Relaxed structures from a DFT study of an adlayer of atomic Cl on N/Ti-terminated TiN(100)

They can include metastable forms and reference structures, such as a clean host or a free molecule. Learned potentials proposed many of the starting structures, and made any amorphous part.

A slab (Cl8N48Ti48), relaxed in rev-vdW-DF2 with the first 48 atoms held:
104
Lattice="10.7848 0 0 -4.148 9.9552 0 0 0 22.5" pbc="T T F"
N 0.01 0 6
Ti 2.084 0.415 6
N 4.158 0.83 6
Ti 6.232 1.244 6
N 8.306 1.659 6
Ti -0.405 2.074 6
N 1.669 2.489 6
Ti 3.743 2.904 6
N 5.817 3.318 6
Ti 7.891 3.733 6
N -0.82 4.148 6
Ti 1.254 4.563 6
N 3.328 4.978 6
Ti 5.402 5.392 6
N 7.476 5.807 6
Ti -1.234 6.222 6
N 0.84 6.637 6
Ti 2.914 7.052 6
N 4.988 7.466 6
Ti 7.062 7.881 6
N -1.649 8.296 6
Ti 0.425 8.711 6
N 2.499 9.126 6
Ti 4.573 9.54 6
Ti 0.01 0 8.115
N 2.084 0.415 8.115
Ti 4.158 0.83 8.115
N 6.232 1.244 8.115
Ti 8.306 1.659 8.115
N -0.405 2.074 8.115
Ti 1.669 2.489 8.115
N 3.743 2.904 8.115
Ti 5.817 3.318 8.115
N 7.891 3.733 8.115
Ti -0.82 4.148 8.115
N 1.254 4.563 8.115
Ti 3.328 4.978 8.115
N 5.402 5.392 8.115
Ti 7.476 5.807 8.115
N -1.234 6.222 8.115
Ti 0.84 6.637 8.115
N 2.914 7.052 8.115
Ti 4.988 7.466 8.115
N 7.062 7.881 8.115
Ti -1.649 8.296 8.115
N 0.425 8.711 8.115
Ti 2.499 9.126 8.115
N 4.573 9.54 8.115
Ti 2.084 0.418 10.204
Ti 6.26 1.258 10.228
Ti -0.416 2.107 10.222
Ti 3.745 2.935 10.228
Ti 7.89 3.702 10.228
Ti 1.266 4.53 10.222
Ti 5.374 5.379 10.228
Ti -1.235 6.219 10.204
Ti 2.948 7.053 10.222
Ti 7.059 7.88 10.204
N -1.649 8.296 10.243
Ti 0.428 8.712 10.204
Ti 4.538 9.539 10.222
N 0.003 0.005 10.259
N 4.164 0.838 10.258
N 8.311 1.656 10.276
N 1.671 2.486 10.267
N 5.817 3.318 10.271
N -0.821 4.151 10.267
N 3.324 4.981 10.276
N 7.471 5.799 10.258
N 0.846 6.632 10.259
N 4.991 7.466 10.267
N 2.495 9.126 10.267
Ti 4.151 0.819 12.236
Ti 7.484 5.818 12.236
Ti 0.825 6.647 12.241
Ti -4.123 9.945 12.241
N 2.088 0.394 12.264
N 6.232 1.243 12.309
N -0.392 2.086 12.283
N 3.742 2.903 12.309
N 7.893 3.734 12.309
N 1.242 4.551 12.283
N 5.403 5.395 12.309
N -1.239 6.243 12.264
N 2.92 7.067 12.283
N 7.083 7.885 12.264
N 0.404 8.707 12.264
N 4.566 9.525 12.283
Ti 8.328 1.645 12.531
Ti 1.663 2.464 12.525
Ti -0.813 4.173 12.526
Ti 3.307 4.992 12.531
Ti 5.008 7.482 12.525
Ti -1.649 8.296 12.509
Ti 2.478 9.11 12.525
Ti 5.817 3.319 12.551
Cl 8.621 1.45 14.729
Cl 1.675 2.098 14.732
Cl -0.824 4.541 14.733
Cl 3.016 5.187 14.73
Cl 5.352 7.614 14.732
Cl -1.648 8.297 14.742
Cl 2.136 8.981 14.733
Cl 5.819 3.32 14.769

A slab (Cl8N48Ti48), relaxed in rev-vdW-DF2 with the first 48 atoms held:
104
Lattice="10.7848 0 0 -4.148 9.9552 0 0 0 22.5" pbc="T T F"
N 0.01 0 6
Ti 2.084 0.415 6
N 4.158 0.83 6
Ti 6.232 1.244 6
N 8.306 1.659 6
Ti -0.405 2.074 6
N 1.669 2.489 6
Ti 3.743 2.904 6
N 5.817 3.318 6
Ti 7.891 3.733 6
N -0.82 4.148 6
Ti 1.254 4.563 6
N 3.328 4.978 6
Ti 5.402 5.392 6
N 7.476 5.807 6
Ti -1.234 6.222 6
N 0.84 6.637 6
Ti 2.914 7.052 6
N 4.988 7.466 6
Ti 7.062 7.881 6
N -1.649 8.296 6
Ti 0.425 8.711 6
N 2.499 9.126 6
Ti 4.573 9.54 6
Ti 0.01 0 8.115
N 2.084 0.415 8.115
Ti 4.158 0.83 8.115
N 6.232 1.244 8.115
Ti 8.306 1.659 8.115
N -0.405 2.074 8.115
Ti 1.669 2.489 8.115
N 3.743 2.904 8.115
Ti 5.817 3.318 8.115
N 7.891 3.733 8.115
Ti -0.82 4.148 8.115
N 1.254 4.563 8.115
Ti 3.328 4.978 8.115
N 5.402 5.392 8.115
Ti 7.476 5.807 8.115
N -1.234 6.222 8.115
Ti 0.84 6.637 8.115
N 2.914 7.052 8.115
Ti 4.988 7.466 8.115
N 7.062 7.881 8.115
Ti -1.649 8.296 8.115
N 0.425 8.711 8.115
Ti 2.499 9.126 8.115
N 4.573 9.54 8.115
Ti 2.084 0.415 10.202
Ti 6.264 1.25 10.22
Ti -0.414 2.073 10.201
Ti 3.744 2.938 10.226
Ti 7.848 3.727 10.221
Ti 1.294 4.538 10.209
Ti 5.402 5.392 10.25
Ti -1.274 6.246 10.209
Ti 2.957 7.058 10.221
Ti 7.061 7.847 10.226
Ti 0.434 8.712 10.201
Ti 4.541 9.534 10.22
N 4.162 0.839 10.259
N 8.307 1.659 10.262
N 1.672 2.487 10.257
N 5.809 3.319 10.279
N -0.823 4.153 10.256
N 3.334 4.985 10.28
N 7.471 5.799 10.28
N 0.843 6.632 10.256
N 4.996 7.466 10.279
N -1.652 8.298 10.257
N 2.497 9.126 10.262
N -4.142 9.946 10.259
Ti 0.023 0.012 12.24
Ti 4.145 0.818 12.24
Ti -0.812 4.137 12.227
Ti 0.832 6.648 12.227
N 2.084 0.415 12.263
N 6.239 1.236 12.282
N -0.396 2.077 12.25
N 3.717 2.904 12.296
N 7.889 3.712 12.287
N 1.228 4.559 12.299
N 5.402 5.392 12.34
N -1.208 6.226 12.299
N 2.916 7.073 12.287
N 7.088 7.881 12.296
N 0.416 8.708 12.25
N 4.566 9.549 12.282
Ti 8.329 1.656 12.521
Ti 1.66 2.475 12.512
Ti 5.795 3.29 12.546
Ti 3.302 5 12.534
Ti 7.503 5.785 12.534
Ti 5.01 7.495 12.546
Ti -1.64 8.31 12.512
Ti 2.476 9.129 12.521
Cl 8.68 1.673 14.727
Cl 1.522 2.219 14.732
Cl 5.595 3.009 14.743
Cl 3.042 5.204 14.741
Cl 7.764 5.582 14.741
Cl 5.211 7.777 14.742
Cl -1.501 8.567 14.732
Cl 2.126 9.113 14.727

A slab (Cl8N48Ti48), relaxed in rev-vdW-DF2 with the first 48 atoms held:
104
Lattice="10.7848 0 0 -4.148 9.9552 0 0 0 22.5" pbc="T T F"
N 0.01 0 6
Ti 2.084 0.415 6
N 4.158 0.83 6
Ti 6.232 1.244 6
N 8.306 1.659 6
Ti -0.405 2.074 6
N 1.669 2.489 6
Ti 3.743 2.904 6
N 5.817 3.318 6
Ti 7.891 3.733 6
N -0.82 4.148 6
Ti 1.254 4.563 6
N 3.328 4.978 6
Ti 5.402 5.392 6
N 7.476 5.807 6
Ti -1.234 6.222 6
N 0.84 6.637 6
Ti 2.914 7.052 6
N 4.988 7.466 6
Ti 7.062 7.881 6
N -1.649 8.296 6
Ti 0.425 8.711 6
N 2.499 9.126 6
Ti 4.573 9.54 6
Ti 0.01 0 8.115
N 2.084 0.415 8.115
Ti 4.158 0.83 8.115
N 6.232 1.244 8.115
Ti 8.306 1.659 8.115
N -0.405 2.074 8.115
Ti 1.669 2.489 8.115
N 3.743 2.904 8.115
Ti 5.817 3.318 8.115
N 7.891 3.733 8.115
Ti -0.82 4.148 8.115
N 1.254 4.563 8.115
Ti 3.328 4.978 8.115
N 5.402 5.392 8.115
Ti 7.476 5.807 8.115
N -1.234 6.222 8.115
Ti 0.84 6.637 8.115
N 2.914 7.052 8.115
Ti 4.988 7.466 8.115
N 7.062 7.881 8.115
Ti -1.649 8.296 8.115
N 0.425 8.711 8.115
Ti 2.499 9.126 8.115
N 4.573 9.54 8.115
Ti 2.092 0.408 10.201
Ti 6.245 1.208 10.222
Ti -0.433 2.032 10.209
N 1.663 2.493 10.248
Ti 3.752 2.899 10.201
Ti 7.882 3.738 10.201
N -0.813 4.144 10.248
Ti 1.282 4.605 10.209
Ti 5.389 5.429 10.222
Ti -1.242 6.229 10.201
Ti 7.023 7.88 10.222
Ti 0.464 8.713 10.222
N 4.164 0.826 10.257
N 8.303 1.654 10.271
N 5.817 3.318 10.254
N 3.331 4.983 10.271
N 7.471 5.811 10.257
N 0.843 6.642 10.271
Ti 2.919 7.059 10.253
N 4.98 7.472 10.285
N -1.649 8.296 10.254
N 2.507 9.12 10.285
Ti 4.568 9.533 10.253
N -4.142 9.95 10.271
N 2.094 0.416 12.246
Ti 1.675 2.485 12.225
N 3.746 2.894 12.246
Ti 5.817 3.319 12.231
N 7.888 3.743 12.246
Ti -0.825 4.152 12.225
N -1.244 6.221 12.246
Ti -1.649 8.296 12.231
N 6.221 1.258 12.306
N -0.396 2.087 12.299
N 1.246 4.55 12.299
N 5.414 5.379 12.306
N 2.9 7.031 12.328
N 7.079 7.876 12.306
N 0.408 8.716 12.306
N 4.587 9.561 12.328
Ti 0.036 0.021 12.527
Ti 4.13 0.849 12.518
Ti 8.316 1.691 12.527
Ti 3.319 4.945 12.527
Ti 7.505 5.789 12.518
Ti 0.814 6.615 12.527
Ti 5.008 7.452 12.547
Ti 2.478 9.139 12.547
Cl 0.375 0.141 14.736
Cl 3.858 1.031 14.729
Cl 8.296 2.051 14.736
Cl 3.34 4.586 14.736
Cl 7.778 5.607 14.729
Cl 0.475 6.497 14.736
Cl 5.06 7.418 14.749
Cl 2.427 9.174 14.748

A slab (Cl8N48Ti48), relaxed in rev-vdW-DF2 with the first 48 atoms held:
104
Lattice="10.7848 0 0 -4.148 9.9552 0 0 0 22.5" pbc="T T F"
N 0.01 0 6
Ti 2.084 0.415 6
N 4.158 0.83 6
Ti 6.232 1.244 6
N 8.306 1.659 6
Ti -0.405 2.074 6
N 1.669 2.489 6
Ti 3.743 2.904 6
N 5.817 3.318 6
Ti 7.891 3.733 6
N -0.82 4.148 6
Ti 1.254 4.563 6
N 3.328 4.978 6
Ti 5.402 5.392 6
N 7.476 5.807 6
Ti -1.234 6.222 6
N 0.84 6.637 6
Ti 2.914 7.052 6
N 4.988 7.466 6
Ti 7.062 7.881 6
N -1.649 8.296 6
Ti 0.425 8.711 6
N 2.499 9.126 6
Ti 4.573 9.54 6
Ti 0.01 0 8.115
N 2.084 0.415 8.115
Ti 4.158 0.83 8.115
N 6.232 1.244 8.115
Ti 8.306 1.659 8.115
N -0.405 2.074 8.115
Ti 1.669 2.489 8.115
N 3.743 2.904 8.115
Ti 5.817 3.318 8.115
N 7.891 3.733 8.115
Ti -0.82 4.148 8.115
N 1.254 4.563 8.115
Ti 3.328 4.978 8.115
N 5.402 5.392 8.115
Ti 7.476 5.807 8.115
N -1.234 6.222 8.115
Ti 0.84 6.637 8.115
N 2.914 7.052 8.115
Ti 4.988 7.466 8.115
N 7.062 7.881 8.115
Ti -1.649 8.296 8.115
N 0.425 8.711 8.115
Ti 2.499 9.126 8.115
N 4.573 9.54 8.115
Ti 2.087 0.377 10.22
N 4.153 0.823 10.248
Ti 6.23 1.242 10.2
Ti -0.437 2.067 10.223
Ti 3.742 2.901 10.2
N 5.821 3.325 10.25
Ti 7.928 3.707 10.21
Ti 1.248 4.598 10.221
Ti 5.364 5.416 10.21
Ti -1.198 6.235 10.223
Ti 2.919 7.019 10.223
Ti 7.059 7.92 10.223
Ti 0.389 8.699 10.22
Ti 4.608 9.548 10.221
N 0.012 0.009 10.277
N 8.302 1.654 10.271
N 1.662 2.488 10.267
N -0.815 4.151 10.261
N 3.325 4.972 10.271
N 7.477 5.809 10.266
N 0.847 6.643 10.277
N 4.989 7.472 10.261
N -1.654 8.289 10.273
N 2.501 9.118 10.267
N 6.208 1.236 12.247
Ti 1.679 2.492 12.242
N 3.744 2.878 12.247
Ti 5.807 3.303 12.227
Ti 7.472 5.801 12.232
Ti 2.498 9.136 12.242
N 2.096 0.415 12.291
N -0.424 2.098 12.277
N 7.878 3.747 12.308
N 1.264 4.561 12.305
N 5.421 5.386 12.308
N -1.224 6.211 12.284
N 2.943 7.044 12.277
N 7.047 7.886 12.284
N 0.42 8.723 12.291
N 4.568 9.548 12.305
Ti 0.006 0.042 12.529
Ti 4.156 0.827 12.518
Ti 8.264 1.666 12.516
Ti -0.818 4.154 12.531
Ti 3.35 4.941 12.516
Ti 0.88 6.649 12.529
Ti 4.992 7.47 12.531
Ti -1.663 8.276 12.525
Cl 0.162 0.426 14.722
Cl 4.244 0.958 14.738
Cl 7.834 1.585 14.722
Cl 3.442 4.513 14.722
Cl 1.175 6.941 14.722
Cl -1.853 7.99 14.724
Cl -0.785 4.163 14.752
Cl 4.989 7.504 14.752

A slab (Cl10N48Ti48), relaxed in rev-vdW-DF2 with the first 48 atoms held:
106
Lattice="10.7848 0 0 -4.148 9.9552 0 0 0 22.5" pbc="T T F"
N 0.01 0 6
Ti 2.084 0.415 6
N 4.158 0.83 6
Ti 6.232 1.244 6
N 8.306 1.659 6
Ti -0.405 2.074 6
N 1.669 2.489 6
Ti 3.743 2.904 6
N 5.817 3.318 6
Ti 7.891 3.733 6
N -0.82 4.148 6
Ti 1.254 4.563 6
N 3.328 4.978 6
Ti 5.402 5.392 6
N 7.476 5.807 6
Ti -1.234 6.222 6
N 0.84 6.637 6
Ti 2.914 7.052 6
N 4.988 7.466 6
Ti 7.062 7.881 6
N -1.649 8.296 6
Ti 0.425 8.711 6
N 2.499 9.126 6
Ti 4.573 9.54 6
Ti 0.01 0 8.115
N 2.084 0.415 8.115
Ti 4.158 0.83 8.115
N 6.232 1.244 8.115
Ti 8.306 1.659 8.115
N -0.405 2.074 8.115
Ti 1.669 2.489 8.115
N 3.743 2.904 8.115
Ti 5.817 3.318 8.115
N 7.891 3.733 8.115
Ti -0.82 4.148 8.115
N 1.254 4.563 8.115
Ti 3.328 4.978 8.115
N 5.402 5.392 8.115
Ti 7.476 5.807 8.115
N -1.234 6.222 8.115
Ti 0.84 6.637 8.115
N 2.914 7.052 8.115
Ti 4.988 7.466 8.115
N 7.062 7.881 8.115
Ti -1.649 8.296 8.115
N 0.425 8.711 8.115
Ti 2.499 9.126 8.115
N 4.573 9.54 8.115
Ti 2.088 0.37 10.214
Ti 6.241 1.202 10.207
Ti -0.439 2.058 10.207
Ti 3.743 2.904 10.19
Ti 7.925 3.749 10.207
Ti 1.246 4.606 10.207
Ti 5.398 5.437 10.214
Ti -1.241 6.233 10.239
Ti 2.917 7.061 10.24
Ti 7.062 7.881 10.247
Ti 0.422 8.702 10.24
Ti 4.579 9.53 10.239
N 4.155 0.824 10.257
N 8.298 1.656 10.264
N 1.664 2.487 10.261
N 5.823 3.321 10.261
N -0.812 4.151 10.264
N 3.331 4.984 10.257
N 7.48 5.81 10.267
N 0.84 6.643 10.27
N 4.989 7.474 10.274
N -1.65 8.289 10.274
N 2.498 9.12 10.27
N -4.141 9.953 10.267
N -0.419 2.071 12.24
Ti 1.683 2.491 12.233
N 3.743 2.904 12.222
Ti 5.803 3.316 12.233
N 7.906 3.736 12.24
N 2.079 0.423 12.278
N 6.205 1.247 12.259
N 1.281 4.561 12.259
N 5.407 5.385 12.278
N -1.231 6.202 12.307
N 2.925 7.043 12.297
N 7.062 7.881 12.302
N 0.414 8.719 12.297
N 4.569 9.561 12.307
Ti -0.007 0.058 12.538
Ti 4.141 0.865 12.516
Ti 8.258 1.694 12.516
Ti -0.772 4.114 12.517
Ti 3.346 4.943 12.516
Ti 7.494 5.749 12.538
Ti 0.855 6.622 12.527
Ti 5.004 7.463 12.543
Ti -1.666 8.3 12.543
Ti 2.483 9.141 12.527
Cl 0.054 0.406 14.727
Cl 4.015 1.25 14.709
Cl 7.848 2.012 14.688
Cl -0.36 3.796 14.688
Cl 3.473 4.559 14.709
Cl 7.435 5.403 14.727
Cl 0.917 6.564 14.718
Cl 5.04 7.477 14.739
Cl -1.7 8.287 14.739
Cl 2.422 9.199 14.718

A slab (Cl10N48Ti48), relaxed in rev-vdW-DF2 with the first 48 atoms held:
106
Lattice="10.7848 0 0 -4.148 9.9552 0 0 0 22.5" pbc="T T F"
N 0.01 0 6
Ti 2.084 0.415 6
N 4.158 0.83 6
Ti 6.232 1.244 6
N 8.306 1.659 6
Ti -0.405 2.074 6
N 1.669 2.489 6
Ti 3.743 2.904 6
N 5.817 3.318 6
Ti 7.891 3.733 6
N -0.82 4.148 6
Ti 1.254 4.563 6
N 3.328 4.978 6
Ti 5.402 5.392 6
N 7.476 5.807 6
Ti -1.234 6.222 6
N 0.84 6.637 6
Ti 2.914 7.052 6
N 4.988 7.466 6
Ti 7.062 7.881 6
N -1.649 8.296 6
Ti 0.425 8.711 6
N 2.499 9.126 6
Ti 4.573 9.54 6
Ti 0.01 0 8.115
N 2.084 0.415 8.115
Ti 4.158 0.83 8.115
N 6.232 1.244 8.115
Ti 8.306 1.659 8.115
N -0.405 2.074 8.115
Ti 1.669 2.489 8.115
N 3.743 2.904 8.115
Ti 5.817 3.318 8.115
N 7.891 3.733 8.115
Ti -0.82 4.148 8.115
N 1.254 4.563 8.115
Ti 3.328 4.978 8.115
N 5.402 5.392 8.115
Ti 7.476 5.807 8.115
N -1.234 6.222 8.115
Ti 0.84 6.637 8.115
N 2.914 7.052 8.115
Ti 4.988 7.466 8.115
N 7.062 7.881 8.115
Ti -1.649 8.296 8.115
N 0.425 8.711 8.115
Ti 2.499 9.126 8.115
N 4.573 9.54 8.115
Ti 2.086 0.396 10.23
Ti 6.233 1.201 10.21
Ti -0.42 2.042 10.211
Ti 3.716 2.894 10.202
Ti 7.918 3.743 10.202
Ti 1.269 4.596 10.211
Ti 5.401 5.436 10.21
Ti -1.236 6.241 10.231
Ti 2.915 7.067 10.235
Ti 7.066 7.88 10.243
Ti 0.42 8.712 10.243
Ti 4.572 9.525 10.235
N 4.15 0.829 10.264
N 8.296 1.652 10.254
N 1.657 2.489 10.296
N 5.817 3.318 10.258
N -0.808 4.148 10.296
N 3.338 4.985 10.253
N 7.484 5.808 10.264
N 0.842 6.648 10.261
N 4.99 7.471 10.271
N -1.649 8.296 10.274
N 2.496 9.121 10.27
N -4.141 9.944 10.261
N -0.46 2.022 12.206
N 3.73 2.908 12.232
Ti 5.817 3.318 12.226
N 7.904 3.729 12.232
N 1.31 4.615 12.207
N 2.072 0.435 12.295
N 6.209 1.253 12.273
N 5.425 5.384 12.274
N -1.223 6.203 12.296
N 2.925 7.048 12.299
N 7.069 7.868 12.297
N 0.417 8.725 12.297
N 4.561 9.544 12.299
Ti 1.631 2.519 12.394
Ti -0.783 4.119 12.399
Ti 10.77 0.024 12.525
Ti 4.128 0.884 12.527
Ti 8.279 1.688 12.507
Ti 3.355 4.949 12.508
Ti 7.507 5.753 12.527
Ti 0.864 6.614 12.525
Ti 5.005 7.448 12.539
Ti -1.65 8.296 12.534
Ti 2.481 9.144 12.538
Cl 0.412 3.326 14.469
Cl 0.002 0.197 14.718
Cl 4.029 1.263 14.723
Cl 8.065 2.05 14.696
Cl 3.562 4.586 14.697
Cl 7.605 5.374 14.723
Cl 0.849 6.446 14.718
Cl 5.055 7.404 14.734
Cl -1.651 8.296 14.731
Cl 2.433 9.188 14.734

A slab (Cl10N48Ti48), relaxed in rev-vdW-DF2 with the first 48 atoms held:
106
Lattice="10.7848 0 0 -4.148 9.9552 0 0 0 22.5" pbc="T T F"
N 0.01 0 6
Ti 2.084 0.415 6
N 4.158 0.83 6
Ti 6.232 1.244 6
N 8.306 1.659 6
Ti -0.405 2.074 6
N 1.669 2.489 6
Ti 3.743 2.904 6
N 5.817 3.318 6
Ti 7.891 3.733 6
N -0.82 4.148 6
Ti 1.254 4.563 6
N 3.328 4.978 6
Ti 5.402 5.392 6
N 7.476 5.807 6
Ti -1.234 6.222 6
N 0.84 6.637 6
Ti 2.914 7.052 6
N 4.988 7.466 6
Ti 7.062 7.881 6
N -1.649 8.296 6
Ti 0.425 8.711 6
N 2.499 9.126 6
Ti 4.573 9.54 6
Ti 0.01 0 8.115
N 2.084 0.415 8.115
Ti 4.158 0.83 8.115
N 6.232 1.244 8.115
Ti 8.306 1.659 8.115
N -0.405 2.074 8.115
Ti 1.669 2.489 8.115
N 3.743 2.904 8.115
Ti 5.817 3.318 8.115
N 7.891 3.733 8.115
Ti -0.82 4.148 8.115
N 1.254 4.563 8.115
Ti 3.328 4.978 8.115
N 5.402 5.392 8.115
Ti 7.476 5.807 8.115
N -1.234 6.222 8.115
Ti 0.84 6.637 8.115
N 2.914 7.052 8.115
Ti 4.988 7.466 8.115
N 7.062 7.881 8.115
Ti -1.649 8.296 8.115
N 0.425 8.711 8.115
Ti 2.499 9.126 8.115
N 4.573 9.54 8.115
Ti 2.084 0.415 10.19
Ti 6.239 1.251 10.24
Ti -0.447 2.065 10.207
Ti 3.786 2.917 10.215
Ti 7.879 3.735 10.239
Ti 1.256 4.6 10.207
Ti 5.402 5.392 10.247
Ti -1.236 6.185 10.207
Ti 2.926 7.05 10.24
Ti 7.019 7.868 10.214
Ti 0.467 8.72 10.207
Ti 4.565 9.534 10.24
N 4.162 0.835 10.257
N 8.3 1.656 10.271
N 1.669 2.495 10.261
N 5.824 3.322 10.274
N -0.819 4.139 10.264
N 3.33 4.982 10.267
N 7.475 5.803 10.267
N 0.84 6.645 10.264
N 4.981 7.463 10.274
N -1.649 8.29 10.261
N 2.504 9.128 10.271
N -4.142 9.95 10.257
N 2.084 0.415 12.222
Ti 1.672 2.475 12.235
N 1.252 4.578 12.24
N -1.232 6.207 12.239
Ti -1.652 8.31 12.235
N 6.22 1.252 12.297
N -0.392 2.05 12.259
N 3.734 2.905 12.278
N 7.911 3.738 12.306
N 5.402 5.392 12.302
N 2.893 7.047 12.307
N 7.071 7.88 12.278
N 0.413 8.735 12.259
N 4.585 9.533 12.298
Ti 4.12 0.832 12.515
Ti 8.326 1.65 12.528
Ti 5.807 3.332 12.543
Ti -0.769 4.117 12.516
Ti 3.268 4.971 12.538
Ti 7.536 5.814 12.538
Ti 0.79 6.667 12.515
Ti 4.998 7.453 12.543
Ti 2.479 9.135 12.528
Ti -4.1 9.953 12.515
Cl 0.452 0.031 14.708
Cl 3.716 0.799 14.708
Cl 8.402 1.617 14.719
Cl 5.807 3.369 14.74
Cl -0.313 3.857 14.687
Cl 2.971 4.782 14.727
Cl 7.834 6.002 14.727
Cl 0.336 6.925 14.688
Cl 4.999 7.415 14.74
Cl 2.403 9.168 14.719

A slab (Cl10N48Ti48), relaxed in rev-vdW-DF2 with the first 48 atoms held:
106
Lattice="10.7848 0 0 -4.148 9.9552 0 0 0 22.5" pbc="T T F"
N 0.01 0 6
Ti 2.084 0.415 6
N 4.158 0.83 6
Ti 6.232 1.244 6
N 8.306 1.659 6
Ti -0.405 2.074 6
N 1.669 2.489 6
Ti 3.743 2.904 6
N 5.817 3.318 6
Ti 7.891 3.733 6
N -0.82 4.148 6
Ti 1.254 4.563 6
N 3.328 4.978 6
Ti 5.402 5.392 6
N 7.476 5.807 6
Ti -1.234 6.222 6
N 0.84 6.637 6
Ti 2.914 7.052 6
N 4.988 7.466 6
Ti 7.062 7.881 6
N -1.649 8.296 6
Ti 0.425 8.711 6
N 2.499 9.126 6
Ti 4.573 9.54 6
Ti 0.01 0 8.115
N 2.084 0.415 8.115
Ti 4.158 0.83 8.115
N 6.232 1.244 8.115
Ti 8.306 1.659 8.115
N -0.405 2.074 8.115
Ti 1.669 2.489 8.115
N 3.743 2.904 8.115
Ti 5.817 3.318 8.115
N 7.891 3.733 8.115
Ti -0.82 4.148 8.115
N 1.254 4.563 8.115
Ti 3.328 4.978 8.115
N 5.402 5.392 8.115
Ti 7.476 5.807 8.115
N -1.234 6.222 8.115
Ti 0.84 6.637 8.115
N 2.914 7.052 8.115
Ti 4.988 7.466 8.115
N 7.062 7.881 8.115
Ti -1.649 8.296 8.115
N 0.425 8.711 8.115
Ti 2.499 9.126 8.115
N 4.573 9.54 8.115
Ti 2.073 0.394 10.203
N 4.165 0.841 10.248
Ti 6.281 1.26 10.211
Ti -0.405 2.085 10.228
Ti 3.738 2.955 10.211
Ti 7.891 3.728 10.242
Ti 1.249 4.562 10.231
Ti 5.397 5.39 10.242
Ti -1.263 6.224 10.228
Ti 2.924 7.055 10.228
Ti 7.074 7.855 10.228
Ti 0.41 8.693 10.203
Ti 4.574 9.536 10.231
N 8.323 1.659 10.271
N 1.674 2.49 10.259
N 5.82 3.322 10.265
N -0.82 4.146 10.268
N 3.321 4.993 10.271
N 7.466 5.793 10.262
N 0.829 6.638 10.291
N 4.986 7.466 10.268
N -1.653 8.29 10.25
N 2.499 9.13 10.259
N -4.133 9.946 10.291
N 2.136 0.405 12.229
Ti 4.154 0.824 12.214
N -1.275 6.207 12.245
N 7.063 7.838 12.245
N 0.396 8.755 12.229
N 6.247 1.252 12.26
N -0.36 2.059 12.291
N 3.745 2.92 12.26
N 7.897 3.708 12.306
N 1.252 4.569 12.273
N 5.376 5.388 12.306
N 2.882 7.088 12.291
N 4.58 9.54 12.273
Ti 0.78 6.697 12.37
Ti -4.06 9.924 12.369
Ti 8.357 1.639 12.535
Ti 1.704 2.471 12.505
Ti 5.793 3.282 12.542
Ti -0.783 4.148 12.526
Ti 3.29 5.016 12.535
Ti 7.463 5.787 12.507
Ti 4.973 7.5 12.526
Ti 2.469 9.151 12.504
Ti -1.654 8.289 12.787
Cl -0.322 7.433 14.593
Cl -2.954 9.188 14.593
Cl 8.641 1.477 14.73
Cl 1.955 2.228 14.699
Cl 5.617 3.018 14.737
Cl -0.567 4.244 14.717
Cl 3.031 5.217 14.73
Cl 7.473 5.803 14.713
Cl 4.979 7.737 14.717
Cl 2.148 9.289 14.699

A slab (Cl12N48Ti48), relaxed in rev-vdW-DF2 with the first 48 atoms held:
108
Lattice="10.7848 0 0 -4.148 9.9552 0 0 0 22.5" pbc="T T F"
N 0.01 0 6
Ti 2.084 0.415 6
N 4.158 0.83 6
Ti 6.232 1.244 6
N 8.306 1.659 6
Ti -0.405 2.074 6
N 1.669 2.489 6
Ti 3.743 2.904 6
N 5.817 3.318 6
Ti 7.891 3.733 6
N -0.82 4.148 6
Ti 1.254 4.563 6
N 3.328 4.978 6
Ti 5.402 5.392 6
N 7.476 5.807 6
Ti -1.234 6.222 6
N 0.84 6.637 6
Ti 2.914 7.052 6
N 4.988 7.466 6
Ti 7.062 7.881 6
N -1.649 8.296 6
Ti 0.425 8.711 6
N 2.499 9.126 6
Ti 4.573 9.54 6
Ti 0.01 0 8.115
N 2.084 0.415 8.115
Ti 4.158 0.83 8.115
N 6.232 1.244 8.115
Ti 8.306 1.659 8.115
N -0.405 2.074 8.115
Ti 1.669 2.489 8.115
N 3.743 2.904 8.115
Ti 5.817 3.318 8.115
N 7.891 3.733 8.115
Ti -0.82 4.148 8.115
N 1.254 4.563 8.115
Ti 3.328 4.978 8.115
N 5.402 5.392 8.115
Ti 7.476 5.807 8.115
N -1.234 6.222 8.115
Ti 0.84 6.637 8.115
N 2.914 7.052 8.115
Ti 4.988 7.466 8.115
N 7.062 7.881 8.115
Ti -1.649 8.296 8.115
N 0.425 8.711 8.115
Ti 2.499 9.126 8.115
N 4.573 9.54 8.115
Ti 2.074 0.4 10.237
Ti 6.243 1.26 10.236
Ti -0.416 2.059 10.236
Ti 3.754 2.919 10.237
Ti 7.881 3.718 10.236
Ti 1.264 4.578 10.237
Ti 5.392 5.377 10.236
Ti -1.224 6.237 10.237
Ti 2.903 7.037 10.237
Ti 7.072 7.896 10.236
Ti 0.415 8.696 10.237
Ti 4.583 9.556 10.236
N 0.011 -0.001 10.281
N 4.159 0.829 10.257
N 8.307 1.659 10.281
N 1.671 2.488 10.257
N 5.818 3.318 10.281
N -0.818 4.147 10.257
N 3.329 4.977 10.282
N 7.478 5.806 10.257
N 0.841 6.636 10.282
N 4.989 7.465 10.257
N -1.648 8.295 10.282
N 2.5 9.125 10.257
N 2.089 0.42 12.253
N 6.228 1.239 12.253
N -0.401 2.079 12.253
N 3.739 2.897 12.253
N 7.895 3.739 12.253
N 1.25 4.556 12.253
N 5.407 5.398 12.253
N -1.238 6.215 12.253
N 2.918 7.058 12.253
N 7.057 7.875 12.253
N 0.43 8.717 12.253
N 4.569 9.534 12.253
Ti 4.159 0.828 12.458
Ti 1.671 2.487 12.458
Ti -0.818 4.147 12.459
Ti 7.477 5.806 12.458
Ti 4.989 7.465 12.458
Ti 2.5 9.124 12.459
Ti 0.008 0 12.72
Ti 8.306 1.659 12.72
Ti 5.819 3.318 12.72
Ti 3.329 4.977 12.718
Ti 0.84 6.637 12.718
Ti -1.649 8.296 12.719
Cl 9.552 0.828 14.635
Cl 7.064 2.488 14.635
Cl 4.574 4.147 14.634
Cl 2.086 5.806 14.633
Cl -0.403 7.465 14.633
Cl -2.892 9.124 14.634
Cl 4.158 0.829 14.672
Cl 1.669 2.489 14.672
Cl -0.82 4.148 14.672
Cl 7.477 5.808 14.672
Cl 4.988 7.466 14.672
Cl 2.498 9.126 14.672
